Relaxed structures from a DFT study of the reaction O-H* + GaMe3 → O-GaMe2* + CH4 (first ligand exchange) on hydroxylated β-Ga2O3(010), with 5.8 terminal OH and 5.8 bridging OH per nm²

They can include metastable forms and reference structures, such as a clean host or a free molecule. Learned potentials proposed many of the starting structures, and made any amorphous part.

A slab (C3Ga49H41O88), relaxed in r2SCAN+rVV10 with the first 64 atoms held:
181
Lattice="11.595 0 0 -2.9132 11.8541 0 0 0 27.5" pbc="T T F"
H 0.086 2.013 6
H 5.876 2.017 6.003
H 3.481 5.823 6.08
H 9.279 5.826 6.08
H 0.776 6.104 6.14
H 6.575 6.106 6.142
H 3.143 9.469 6.338
H 8.938 9.467 6.337
O 2.661 6.245 6.365
O 8.458 6.245 6.366
O -0.102 5.953 6.536
O 5.697 5.956 6.537
O 2.764 10.25 6.752
O 8.56 10.249 6.751
O -0.211 1.915 6.909
O 5.583 1.913 6.912
H -0.789 7.461 7.334
H 5.008 7.463 7.335
H 4.661 0.448 7.402
H 10.461 0.448 7.402
H -1.98 11.414 7.382
H 3.818 11.414 7.382
H 4.384 3.201 7.571
H 10.173 3.206 7.567
Ga 0.117 4.928 8.009
Ga 5.914 4.929 8.009
Ga 2.827 6.977 7.999
Ga 8.624 6.977 8
O 1.466 0.061 8.066
O 7.263 0.061 8.067
O -1.32 7.886 8.054
O 4.477 7.888 8.054
O 1.3 11.826 8.139
O 7.098 11.827 8.137
O 1.547 3.789 8.156
O 7.344 3.789 8.156
O 4.306 3.982 8.152
O 10.102 3.982 8.155
O 1.374 8.075 8.207
O 7.172 8.075 8.207
Ga 1.709 9.922 8.244
Ga 7.506 9.922 8.243
Ga 1.116 1.959 8.26
Ga 6.912 1.959 8.261
Ga 2.921 4.041 9.534
Ga 8.717 4.042 9.535
Ga 4.236 1.048 9.645
Ga 10.034 1.049 9.644
O 2.686 2.036 9.598
O 8.483 2.036 9.598
O 0.06 5.902 9.586
O 5.857 5.903 9.587
O 2.857 5.961 9.554
O 8.654 5.961 9.555
Ga -0.029 7.827 9.558
Ga 5.768 7.827 9.558
O 0.17 9.835 9.603
O 5.967 9.835 9.604
Ga -1.381 10.825 9.586
Ga 4.416 10.825 9.586
O 2.834 9.941 9.747
O 8.632 9.941 9.747
O 0.026 1.931 9.768
O 5.823 1.93 9.769
O -1.292 7.881 11.04
O 4.507 7.875 11.042
O 7.342 3.848 11.135
O 1.54 3.852 11.133
O 4.149 3.983 11.05
O 9.949 3.981 11.05
Ga -0.035 4.846 11.076
Ga 5.764 4.84 11.074
Ga 2.897 7.004 11.071
Ga 8.698 6.999 11.076
O 1.33 8.016 11.139
O 7.127 8.005 11.138
O 10.076 0.044 11.184
O 4.275 0.051 11.19
Ga 1.329 1.875 11.217
Ga 7.127 1.87 11.218
Ga 1.549 9.994 11.213
Ga 7.344 9.985 11.209
O -1.407 11.82 11.15
O 4.397 11.813 11.156
O 2.773 2.064 12.648
O 8.578 2.055 12.648
Ga 8.789 4.043 12.569
Ga 2.982 4.053 12.566
O 0.044 5.905 12.581
O 5.847 5.885 12.587
O 2.807 5.969 12.592
O 8.621 5.959 12.597
Ga -0.126 7.823 12.566
Ga 5.674 7.802 12.57
O 0.093 9.809 12.646
O 5.892 9.791 12.641
Ga 4.355 1.073 12.73
Ga 10.151 1.056 12.727
O 0.164 1.934 12.749
O 5.976 1.926 12.746
O 2.704 9.947 12.747
O 8.505 9.928 12.738
Ga -1.483 10.807 12.695
Ga 4.324 10.802 12.706
O 4.272 4.001 14.013
O 10.088 3.992 14.019
O -1.417 7.866 14.015
O 4.384 7.851 14.017
Ga 0.07 4.892 14.105
Ga 5.87 4.863 14.11
Ga 2.791 6.98 14.13
Ga 8.603 6.96 14.142
O 10.089 0.02 14.244
Ga 1.418 1.904 14.232
Ga 7.242 1.879 14.241
O 1.626 3.91 14.165
O 7.443 3.902 14.176
O 7.039 7.932 14.162
O 1.237 7.973 14.164
Ga 7.236 9.942 14.223
Ga 1.439 9.985 14.234
O -1.426 11.83 14.233
O 4.282 0.059 14.262
O 4.386 11.814 14.253
Ga 3.178 4.01 15.529
Ga 8.977 4.002 15.533
Ga 5.495 7.833 15.536
Ga -0.298 7.874 15.524
O 5.862 1.984 15.631
O 8.645 2.145 15.591
O 2.777 2.16 15.611
O 5.878 5.927 15.626
O 0.097 5.97 15.609
O 0.035 9.726 15.605
O 5.839 9.684 15.577
O 2.825 5.916 15.659
O 8.65 5.898 15.676
O 2.732 9.906 15.738
O 8.539 9.874 15.735
Ga 10.047 0.999 15.817
Ga 4.237 1.077 15.821
O 0.096 1.953 15.78
Ga -1.426 10.81 15.777
Ga 4.395 10.792 15.802
H 5.403 5.446 16.349
H -0.38 5.525 16.347
H 6.086 2.52 16.409
H 3.35 6.412 16.351
H 9.166 6.404 16.373
H 7.984 10.285 16.442
H 0.672 1.537 16.464
H 2.2 10.314 16.46
H -0.749 3.432 16.929
O 4.405 4.076 16.926
O 10.21 4.163 16.978
O -1.355 7.521 16.994
O 4.431 7.525 17.02
O 4.429 0.029 17.28
O 7.3 11.771 17.258
O -1.418 11.852 17.269
H 7.185 4.109 17.357
O 4.561 11.536 17.43
H -1.69 8.251 17.52
H 4.091 8.307 17.464
H 6.421 11.655 17.665
H 0.659 11.778 17.719
H 6.644 0.049 17.759
H 4.065 4.206 17.814
H -2.233 11.727 17.779
H 7.467 2.431 17.928
C 7.493 3.486 18.212
Ga 9.291 4.035 18.896
H 6.727 3.663 18.972
H 10.463 1.72 19.05
H 8.659 6.532 19.109
H -1.227 6.307 19.505
C 10.516 2.66 19.606
H -0.044 3.017 19.581
C 9.373 5.871 19.605
H 10.287 2.431 20.65
H 9.12 5.856 20.669

A slab (C3Ga49H41O88), relaxed in r2SCAN+rVV10 with the first 64 atoms held:
181
Lattice="11.595 0 0 -2.9132 11.8541 0 0 0 27.5" pbc="T T F"
H 0.086 2.013 6
H 5.876 2.017 6.003
H 3.481 5.823 6.08
H 9.279 5.826 6.08
H 0.776 6.104 6.14
H 6.575 6.106 6.142
H 3.143 9.469 6.338
H 8.938 9.467 6.337
O 2.661 6.245 6.365
O 8.458 6.245 6.366
O -0.102 5.953 6.536
O 5.697 5.956 6.537
O 2.764 10.25 6.752
O 8.56 10.249 6.751
O -0.211 1.915 6.909
O 5.583 1.913 6.912
H -0.789 7.461 7.334
H 5.008 7.463 7.335
H 4.661 0.448 7.402
H 10.461 0.448 7.402
H -1.98 11.414 7.382
H 3.818 11.414 7.382
H 4.384 3.201 7.571
H 10.173 3.206 7.567
Ga 0.117 4.928 8.009
Ga 5.914 4.929 8.009
Ga 2.827 6.977 7.999
Ga 8.624 6.977 8
O 1.466 0.061 8.066
O 7.263 0.061 8.067
O -1.32 7.886 8.054
O 4.477 7.888 8.054
O 1.3 11.826 8.139
O 7.098 11.827 8.137
O 1.547 3.789 8.156
O 7.344 3.789 8.156
O 4.306 3.982 8.152
O 10.102 3.982 8.155
O 1.374 8.075 8.207
O 7.172 8.075 8.207
Ga 1.709 9.922 8.244
Ga 7.506 9.922 8.243
Ga 1.116 1.959 8.26
Ga 6.912 1.959 8.261
Ga 2.921 4.041 9.534
Ga 8.717 4.042 9.535
Ga 4.236 1.048 9.645
Ga 10.034 1.049 9.644
O 2.686 2.036 9.598
O 8.483 2.036 9.598
O 0.06 5.902 9.586
O 5.857 5.903 9.587
O 2.857 5.961 9.554
O 8.654 5.961 9.555
Ga -0.029 7.827 9.558
Ga 5.768 7.827 9.558
O 0.17 9.835 9.603
O 5.967 9.835 9.604
Ga -1.381 10.825 9.586
Ga 4.416 10.825 9.586
O 2.834 9.941 9.747
O 8.632 9.941 9.747
O 0.026 1.931 9.768
O 5.823 1.93 9.769
O 4.149 3.981 11.048
O -1.292 7.877 11.039
O 4.505 7.878 11.041
O 7.342 3.846 11.136
O 1.539 3.851 11.133
O 9.95 3.979 11.051
Ga -0.037 4.845 11.077
Ga 5.765 4.836 11.069
Ga 2.899 7.002 11.073
Ga 8.695 6.999 11.074
O 1.331 8.013 11.14
O 7.128 8.009 11.137
O 4.274 0.05 11.189
O 10.075 0.047 11.186
Ga 1.327 1.874 11.217
Ga 7.126 1.87 11.222
Ga 1.552 9.993 11.214
Ga 7.343 9.989 11.208
O -1.404 11.82 11.15
O 4.396 11.814 11.157
Ga 8.791 4.036 12.573
Ga 2.981 4.05 12.561
O 0.043 5.901 12.586
O 5.846 5.894 12.573
O 2.808 5.965 12.596
O 8.617 5.953 12.592
Ga -0.124 7.819 12.564
Ga 5.671 7.812 12.567
O 0.095 9.802 12.645
O 5.888 9.799 12.643
Ga 4.354 1.07 12.73
Ga 10.147 1.058 12.73
O 0.162 1.935 12.749
O 5.973 1.923 12.748
O 2.772 2.064 12.651
O 8.574 2.056 12.659
O 2.708 9.944 12.749
O 8.505 9.936 12.736
Ga -1.478 10.805 12.693
Ga 4.321 10.813 12.713
O 4.282 4.001 14.002
O 10.089 3.986 14.026
O 4.38 7.846 14.017
O -1.417 7.864 14.005
Ga 0.067 4.894 14.114
Ga 5.874 4.878 14.09
Ga 2.793 6.965 14.142
Ga 8.599 6.962 14.129
O 7.041 7.943 14.148
O 10.078 0.026 14.249
Ga 1.412 1.905 14.233
O 1.626 3.912 14.17
O 7.434 3.897 14.185
O 1.241 7.96 14.17
Ga 7.239 9.948 14.221
Ga 1.445 9.969 14.236
O -1.426 11.832 14.23
O 4.27 0.04 14.251
Ga 7.223 1.89 14.264
O 4.372 11.826 14.265
Ga 3.195 3.998 15.519
Ga 8.982 4.006 15.546
Ga 5.495 7.844 15.53
Ga -0.314 7.867 15.524
O 2.776 2.158 15.614
O 8.629 2.154 15.627
O 0.101 5.974 15.625
O 5.907 5.955 15.594
O 0.032 9.715 15.601
O 5.836 9.688 15.573
O 5.843 1.957 15.659
O 2.849 5.893 15.676
O 8.668 5.895 15.654
O 2.734 9.907 15.746
O 8.541 9.868 15.735
Ga 4.218 1.04 15.813
Ga 10.031 1.001 15.827
O 0.091 1.947 15.782
Ga -1.425 10.806 15.769
Ga 4.395 10.798 15.811
H 5.78 2.738 16.241
H 5.503 5.464 16.346
H -0.368 5.511 16.358
H 3.382 6.395 16.361
H 9.171 6.415 16.353
H 7.987 10.316 16.429
H 0.666 1.516 16.458
H 2.2 10.314 16.47
O 4.52 4.016 16.847
H -0.714 3.406 16.88
O 10.247 4.137 16.967
O -1.412 7.547 16.982
O 4.443 7.508 17.017
O 7.341 11.727 17.227
H -1.867 8.312 17.345
O -1.425 11.849 17.262
O 1.482 11.851 17.275
O 4.6 11.536 17.435
H 7.253 3.901 17.469
H 4.094 8.276 17.477
H 6.731 0.158 17.736
H 6.482 11.621 17.676
H 0.621 11.739 17.704
H 4.273 4.074 17.773
H -2.251 11.718 17.753
H 7.337 5.568 18.068
C 7.542 4.528 18.327
Ga 9.406 4.144 18.924
H 8.982 1.584 18.997
H 6.852 4.239 19.127
H 10.709 1.907 19.198
H -1.072 6.45 19.194
C 9.706 2.264 19.45
C -1.111 5.54 19.793
H -0.087 5.196 19.964
H 9.607 2.173 20.535
H 10.063 5.795 20.77

A slab (C3Ga49H41O88), relaxed in r2SCAN+rVV10 with the first 64 atoms held:
181
Lattice="11.595 0 0 -2.9132 11.8541 0 0 0 27.5" pbc="T T F"
H 0.086 2.013 6
H 5.876 2.017 6.003
H 3.481 5.823 6.08
H 9.279 5.826 6.08
H 0.776 6.104 6.14
H 6.575 6.106 6.142
H 3.143 9.469 6.338
H 8.938 9.467 6.337
O 2.661 6.245 6.365
O 8.458 6.245 6.366
O -0.102 5.953 6.536
O 5.697 5.956 6.537
O 2.764 10.25 6.752
O 8.56 10.249 6.75
O -0.211 1.915 6.909
O 5.583 1.913 6.912
H -0.789 7.461 7.334
H 5.008 7.463 7.335
H 4.661 0.448 7.402
H 10.461 0.448 7.402
H -1.98 11.414 7.382
H 3.818 11.414 7.382
H 4.384 3.201 7.571
H 10.173 3.206 7.567
Ga 0.117 4.928 8.009
Ga 5.914 4.929 8.009
Ga 2.827 6.977 7.999
Ga 8.624 6.977 8
O 1.466 0.061 8.066
O 7.263 0.061 8.067
O -1.32 7.886 8.054
O 4.477 7.888 8.054
O 1.3 11.826 8.139
O 7.098 11.827 8.137
O 1.547 3.789 8.156
O 7.344 3.789 8.156
O 4.306 3.982 8.152
O 10.102 3.982 8.155
O 1.374 8.075 8.207
O 7.172 8.075 8.207
Ga 1.709 9.922 8.244
Ga 7.506 9.922 8.243
Ga 1.116 1.959 8.26
Ga 6.912 1.959 8.261
Ga 2.921 4.041 9.534
Ga 8.717 4.042 9.535
Ga 4.236 1.048 9.645
Ga 10.034 1.049 9.644
O 2.686 2.036 9.598
O 8.483 2.036 9.598
O 0.06 5.902 9.586
O 5.857 5.903 9.587
O 2.857 5.961 9.554
O 8.654 5.961 9.555
Ga -0.029 7.827 9.558
Ga 5.768 7.827 9.558
O 0.17 9.835 9.603
O 5.967 9.835 9.604
Ga -1.381 10.825 9.586
Ga 4.416 10.825 9.586
O 2.834 9.941 9.747
O 8.632 9.941 9.747
O 0.026 1.931 9.768
O 5.823 1.93 9.769
O 4.149 3.978 11.046
O 9.947 3.979 11.049
O -1.293 7.881 11.041
O 4.505 7.88 11.04
O 1.541 3.848 11.131
O 7.339 3.847 11.134
Ga -0.036 4.838 11.069
Ga 5.761 4.837 11.068
Ga 2.899 7.002 11.074
Ga 8.695 7.001 11.076
O 1.331 8.015 11.14
O 7.128 8.013 11.137
O 4.276 0.046 11.189
O 10.072 0.048 11.187
Ga 1.331 1.87 11.218
Ga 7.127 1.869 11.22
Ga 1.55 9.991 11.213
Ga 7.346 9.992 11.211
O -1.4 11.815 11.154
O 4.395 11.814 11.157
Ga 2.983 4.043 12.562
Ga 8.782 4.044 12.566
O 0.046 5.903 12.569
O 5.85 5.9 12.568
O 2.815 5.962 12.593
O 8.616 5.961 12.598
Ga -0.128 7.818 12.567
Ga 5.674 7.816 12.566
O 5.888 9.799 12.645
Ga 4.353 1.063 12.733
Ga 10.151 1.063 12.732
O 0.172 1.922 12.739
O 5.97 1.92 12.744
O 2.777 2.056 12.654
O 8.574 2.059 12.658
O 0.091 9.8 12.651
O 2.706 9.944 12.75
O 8.505 9.938 12.741
Ga -1.48 10.812 12.707
Ga 4.321 10.812 12.712
O 4.294 4.006 13.994
O 10.088 4.004 14.004
O -1.409 7.85 14.027
O 4.386 7.843 14.019
Ga 0.08 4.89 14.087
Ga 5.881 4.892 14.089
Ga 2.805 6.954 14.142
Ga 8.601 6.958 14.145
O 1.639 3.915 14.16
O 7.436 3.906 14.175
O 1.251 7.944 14.167
O 7.046 7.943 14.156
Ga 1.443 9.954 14.23
Ga 7.24 9.955 14.228
O 4.264 0.029 14.262
O 10.061 0.03 14.25
Ga 1.408 1.9 14.251
Ga 7.215 1.898 14.256
O -1.436 11.824 14.259
O 4.356 11.829 14.261
Ga 3.216 4 15.517
Ga 9.013 3.987 15.527
Ga -0.288 7.844 15.537
Ga 5.501 7.85 15.533
O 0.031 1.968 15.642
O 2.78 2.17 15.61
O 8.587 2.154 15.636
O 0.112 5.947 15.609
O 5.911 5.957 15.604
O 0.06 9.696 15.596
O 5.838 9.693 15.577
O 5.835 1.957 15.656
O 2.864 5.887 15.681
O 8.663 5.884 15.68
O 2.757 9.898 15.734
O 8.532 9.877 15.732
Ga 4.217 1.048 15.799
Ga 10.021 1.018 15.823
Ga -1.418 10.773 15.784
Ga 4.407 10.814 15.808
H -0.033 2.748 16.226
H 5.705 2.783 16.175
H -0.334 5.462 16.343
H 5.481 5.471 16.348
H 3.386 6.388 16.375
H 9.185 6.389 16.369
H 2.233 10.171 16.508
H 8.011 10.318 16.451
O 4.573 4.029 16.825
O 10.34 4.035 16.869
O -1.34 7.517 17.025
O 4.455 7.515 17.024
O 7.374 11.825 17.268
O 4.283 0.152 17.39
O -1.212 11.46 17.435
O 4.642 11.509 17.442
H -1.679 8.29 17.485
H 4.145 8.28 17.516
H 0.429 11.738 17.576
H 0.94 0.11 17.746
H 6.975 0.387 17.682
H 4.317 3.783 17.722
H 6.496 11.641 17.655
H 10.05 3.991 17.784
H 6.648 2.474 18.084
H 2.543 2.442 18.17
C 6.36 2.121 19.078
Ga 4.594 1.201 19.234
C 2.994 2.4 19.166
H 7.177 1.507 19.465
H 3.203 3.424 19.497
H 6.304 3.009 19.715
H 2.225 2.01 19.839
H 2.407 10.777 20.171
H 0.641 10.918 20.207
C 1.577 11.457 20.373
H 1.618 11.723 21.432

A slab (C3Ga49H41O88), relaxed in r2SCAN+rVV10 with the first 64 atoms held:
181
Lattice="11.595 0 0 -2.9132 11.8541 0 0 0 27.5" pbc="T T F"
H 0.086 2.013 6
H 5.876 2.017 6.003
H 3.481 5.823 6.08
H 9.279 5.826 6.08
H 0.776 6.104 6.14
H 6.575 6.106 6.142
H 3.143 9.469 6.338
H 8.938 9.467 6.337
O 2.661 6.245 6.366
O 8.458 6.245 6.366
O -0.102 5.953 6.536
O 5.697 5.956 6.538
O 2.764 10.25 6.752
O 8.56 10.249 6.75
O -0.211 1.915 6.909
O 5.583 1.913 6.912
H -0.789 7.461 7.334
H 5.008 7.463 7.335
H 4.661 0.448 7.402
H 10.461 0.448 7.402
H -1.98 11.414 7.382
H 3.818 11.414 7.382
H 4.384 3.201 7.571
H 10.173 3.206 7.567
Ga 0.117 4.928 8.009
Ga 5.914 4.929 8.009
Ga 2.827 6.977 7.999
Ga 8.624 6.977 8
O 1.466 0.061 8.066
O 7.262 0.062 8.067
O -1.32 7.886 8.054
O 4.476 7.888 8.054
O 1.3 11.826 8.138
O 7.098 11.827 8.137
O 1.547 3.789 8.156
O 7.344 3.789 8.156
O 4.306 3.982 8.152
O 10.102 3.982 8.155
O 1.374 8.075 8.206
O 7.172 8.075 8.206
Ga 1.709 9.922 8.244
Ga 7.506 9.922 8.244
Ga 1.116 1.959 8.26
Ga 6.912 1.959 8.261
Ga 2.921 4.041 9.534
Ga 8.717 4.042 9.535
Ga 4.236 1.048 9.644
Ga 10.034 1.049 9.644
O 2.686 2.036 9.598
O 8.483 2.036 9.598
O 0.06 5.902 9.586
O 5.857 5.903 9.587
O 2.857 5.961 9.554
O 8.654 5.961 9.554
Ga -0.03 7.827 9.558
Ga 5.768 7.827 9.558
O 0.17 9.834 9.603
O 5.967 9.835 9.604
Ga -1.381 10.825 9.586
Ga 4.416 10.825 9.586
O 2.834 9.941 9.747
O 8.632 9.941 9.747
O 0.026 1.931 9.768
O 5.823 1.93 9.769
O 4.15 3.981 11.048
O 9.949 3.979 11.045
O -1.295 7.883 11.039
O 4.505 7.88 11.04
O 1.54 3.85 11.133
O 7.339 3.845 11.132
Ga -0.035 4.841 11.072
Ga 5.763 4.838 11.069
Ga 2.897 7.004 11.072
Ga 8.694 7.004 11.069
O 1.33 8.016 11.139
O 7.129 8.015 11.139
O 4.273 0.05 11.19
O 10.075 0.046 11.189
Ga 1.327 1.869 11.221
Ga 7.127 1.866 11.22
Ga 1.549 9.995 11.211
Ga 7.348 9.992 11.217
O -1.403 11.814 11.157
O 4.397 11.812 11.157
Ga 2.981 4.046 12.561
Ga 8.784 4.036 12.558
O 0.046 5.909 12.573
O 5.851 5.904 12.57
O 2.812 5.963 12.591
O 8.614 5.956 12.583
Ga -0.127 7.823 12.561
Ga 5.671 7.819 12.565
O 0.09 9.8 12.648
Ga 4.349 1.069 12.734
Ga 10.153 1.057 12.737
O 0.169 1.924 12.742
O 5.969 1.921 12.739
O 2.773 2.067 12.659
O 8.577 2.055 12.658
O 5.891 9.797 12.651
O 2.707 9.941 12.743
Ga -1.478 10.814 12.713
Ga 4.323 10.809 12.713
O 8.507 9.937 12.754
O 4.289 4.015 13.998
O 10.091 4.017 13.996
O -1.417 7.842 14.025
O 4.383 7.844 14.016
Ga 0.079 4.912 14.101
Ga 5.88 4.892 14.089
Ga 8.595 6.949 14.123
Ga 2.801 6.953 14.14
O 1.627 3.921 14.176
O 7.434 3.903 14.163
O 1.244 7.943 14.165
O 7.05 7.945 14.17
Ga 7.248 9.949 14.245
Ga 1.45 9.969 14.23
O 4.262 0.038 14.256
O 10.07 0.02 14.258
Ga 1.405 1.905 14.261
Ga 7.202 1.889 14.255
O -1.44 11.835 14.257
O 4.367 11.823 14.261
Ga 3.213 3.999 15.518
Ga 9.005 3.973 15.505
Ga 5.482 7.849 15.537
Ga -0.279 7.864 15.517
O 0.014 1.97 15.639
O 5.814 1.976 15.631
O 2.785 2.173 15.624
O 8.579 2.152 15.628
O 0.074 5.975 15.64
O 5.901 5.955 15.609
O 0.04 9.705 15.575
O 5.844 9.688 15.589
O 2.847 5.887 15.678
O 8.627 5.863 15.657
O 2.754 9.884 15.721
Ga 4.208 1.028 15.828
Ga 10.007 1.016 15.824
O 8.555 9.893 15.79
Ga -1.39 10.83 15.813
Ga 4.398 10.802 15.812
H 5.767 2.747 16.226
H -0.051 2.751 16.22
H -0.386 5.437 16.338
H 5.444 5.462 16.334
H 9.137 6.354 16.348
H 3.392 6.402 16.357
H 2.224 10.26 16.462
H 8.016 10.366 16.482
O 10.347 4.046 16.829
O 4.541 4.046 16.864
H 9.442 8.408 16.945
O 4.409 7.495 17.008
O -1.514 7.678 16.972
O 7.343 11.816 17.268
O 1.555 11.851 17.284
H 1.509 7.58 17.398
H 3.935 8.237 17.397
O 4.58 11.561 17.426
O -1.194 11.655 17.392
H 6.666 0.104 17.727
H 0.887 0.173 17.709
H 0.692 11.71 17.712
H 6.48 11.66 17.692
H 4.247 4.055 17.778
H 10.104 4.134 17.757
H 1.354 9.168 18.184
C 1.217 8.093 18.325
Ga -0.637 7.657 18.907
H -0.236 5.074 19.049
H 1.935 7.755 19.079
H 9.621 5.464 19.239
H -1.641 10.006 19.259
C -0.952 5.78 19.476
H 8.764 8.759 19.678
C -1.773 9.033 19.734
H -0.856 5.71 20.563
H -1.53 9.145 20.794

A slab (C2Ga49H37O88), relaxed in r2SCAN+rVV10 with the first 64 atoms held:
176
Lattice="11.595 0 0 -2.9132 11.8541 0 0 0 27.5" pbc="T T F"
H 0.086 2.013 6
H 5.876 2.017 6.003
H 3.481 5.823 6.08
H 9.279 5.826 6.08
H 0.776 6.104 6.14
H 6.575 6.106 6.142
H 3.143 9.469 6.338
H 8.938 9.467 6.337
O 2.661 6.245 6.365
O 8.458 6.245 6.366
O -0.102 5.953 6.536
O 5.697 5.956 6.537
O 2.764 10.25 6.752
O 8.56 10.249 6.751
O -0.211 1.915 6.909
O 5.583 1.913 6.912
H -0.789 7.461 7.334
H 5.008 7.463 7.335
H 4.661 0.448 7.402
H 10.461 0.448 7.402
H -1.98 11.414 7.382
H 3.818 11.414 7.382
H 4.384 3.201 7.571
H 10.173 3.206 7.567
Ga 0.117 4.928 8.009
Ga 5.914 4.929 8.009
Ga 2.827 6.977 7.999
Ga 8.624 6.977 8
O 1.466 0.061 8.066
O 7.263 0.061 8.067
O -1.32 7.886 8.054
O 4.477 7.888 8.054
O 1.3 11.826 8.139
O 7.098 11.827 8.137
O 1.547 3.789 8.156
O 7.344 3.789 8.156
O 4.306 3.982 8.152
O 10.102 3.982 8.155
O 1.374 8.075 8.207
O 7.172 8.075 8.207
Ga 1.709 9.922 8.244
Ga 7.506 9.922 8.243
Ga 1.116 1.959 8.26
Ga 6.912 1.959 8.261
Ga 2.921 4.041 9.534
Ga 8.717 4.042 9.535
Ga 4.236 1.048 9.645
Ga 10.034 1.049 9.644
O 2.686 2.036 9.598
O 8.483 2.036 9.598
O 0.06 5.902 9.586
O 5.857 5.903 9.587
O 2.857 5.961 9.554
O 8.654 5.961 9.555
Ga -0.029 7.827 9.558
Ga 5.768 7.827 9.558
O 0.17 9.835 9.603
O 5.967 9.835 9.604
Ga -1.381 10.825 9.586
Ga 4.416 10.825 9.586
O 2.834 9.941 9.747
O 8.632 9.941 9.747
O 0.026 1.931 9.768
O 5.823 1.93 9.769
O 4.15 3.978 11.047
O 9.948 3.98 11.048
O -1.294 7.881 11.041
O 4.504 7.88 11.039
O 1.541 3.847 11.133
O 7.34 3.848 11.133
Ga -0.035 4.839 11.069
Ga 5.762 4.837 11.069
Ga 2.897 7.002 11.073
Ga 8.694 7.003 11.074
O 1.33 8.014 11.142
O 7.127 8.015 11.139
O 4.276 0.046 11.187
O 10.073 0.048 11.189
Ga 1.33 1.87 11.219
Ga 7.128 1.868 11.219
Ga 1.551 9.991 11.217
Ga 7.346 9.992 11.21
O -1.401 11.814 11.155
O 4.396 11.813 11.158
Ga 2.986 4.041 12.562
Ga 8.781 4.044 12.562
O 0.051 5.905 12.57
O 5.847 5.901 12.57
O 2.812 5.959 12.591
O 8.612 5.962 12.594
Ga -0.128 7.821 12.567
Ga 5.668 7.816 12.564
O 5.886 9.8 12.648
Ga 4.356 1.064 12.73
Ga 10.151 1.064 12.734
O 0.175 1.918 12.744
O 5.971 1.925 12.739
O 2.777 2.059 12.656
O 8.575 2.061 12.66
O 0.09 9.796 12.653
O 8.503 9.941 12.745
Ga -1.477 10.809 12.705
Ga 4.316 10.816 12.715
O 2.709 9.936 12.751
O 4.294 4.01 14
O 10.091 4.007 14
O -1.413 7.842 14.027
O 4.378 7.843 14.017
Ga 0.086 4.886 14.083
Ga 5.88 4.896 14.093
Ga 2.798 6.947 14.141
Ga 8.594 6.958 14.139
O 4.258 0.027 14.241
O 1.641 3.906 14.165
O 7.439 3.917 14.17
O 1.249 7.946 14.176
O 7.036 7.941 14.16
Ga 1.457 9.958 14.25
Ga 7.224 9.954 14.221
O 10.063 0.029 14.257
Ga 1.418 1.898 14.256
Ga 7.206 1.899 14.258
O -1.441 11.824 14.262
O 4.363 11.831 14.264
Ga 3.218 3.984 15.519
Ga 9.011 3.997 15.515
Ga -0.291 7.832 15.534
Ga 5.486 7.85 15.531
O 0.025 1.968 15.639
O 5.816 1.987 15.625
O 2.788 2.154 15.63
O 8.582 2.168 15.633
O 0.112 5.939 15.608
O 5.901 5.955 15.62
O 0.03 9.683 15.595
O 5.832 9.695 15.586
O 2.858 5.875 15.675
O 8.655 5.89 15.681
O 8.529 9.866 15.727
Ga 4.224 1.005 15.822
Ga 10.007 1.03 15.816
O 2.719 9.927 15.777
Ga -1.417 10.766 15.767
Ga 4.382 10.803 15.814
H -0.031 2.744 16.227
H 5.735 2.772 16.2
H -0.342 5.45 16.335
H 5.448 5.47 16.351
H 3.387 6.389 16.359
H 9.189 6.394 16.364
H 7.995 10.272 16.448
H 2.181 10.43 16.467
O 4.536 4.041 16.874
O 10.335 4.041 16.868
O -1.338 7.498 17.032
O 4.408 7.527 17.008
O 1.475 11.776 17.224
O 10.276 0.01 17.289
H 3.966 8.302 17.366
O -1.417 11.519 17.435
O 4.603 11.578 17.422
H -1.694 8.271 17.478
H 6.696 0.155 17.695
H 6.495 11.702 17.703
H -2.297 11.852 17.687
H 4.231 3.908 17.777
H 10.038 4.042 17.781
H 2.535 2.377 18.412
Ga 0.223 11.778 18.612
H 0.374 9.256 18.857
C 2.847 1.759 19.259
C 0.362 10.082 19.574
H 3.765 2.176 19.682
H 2.073 1.822 20.026
H 1.283 10.031 20.157
H -0.475 9.929 20.257
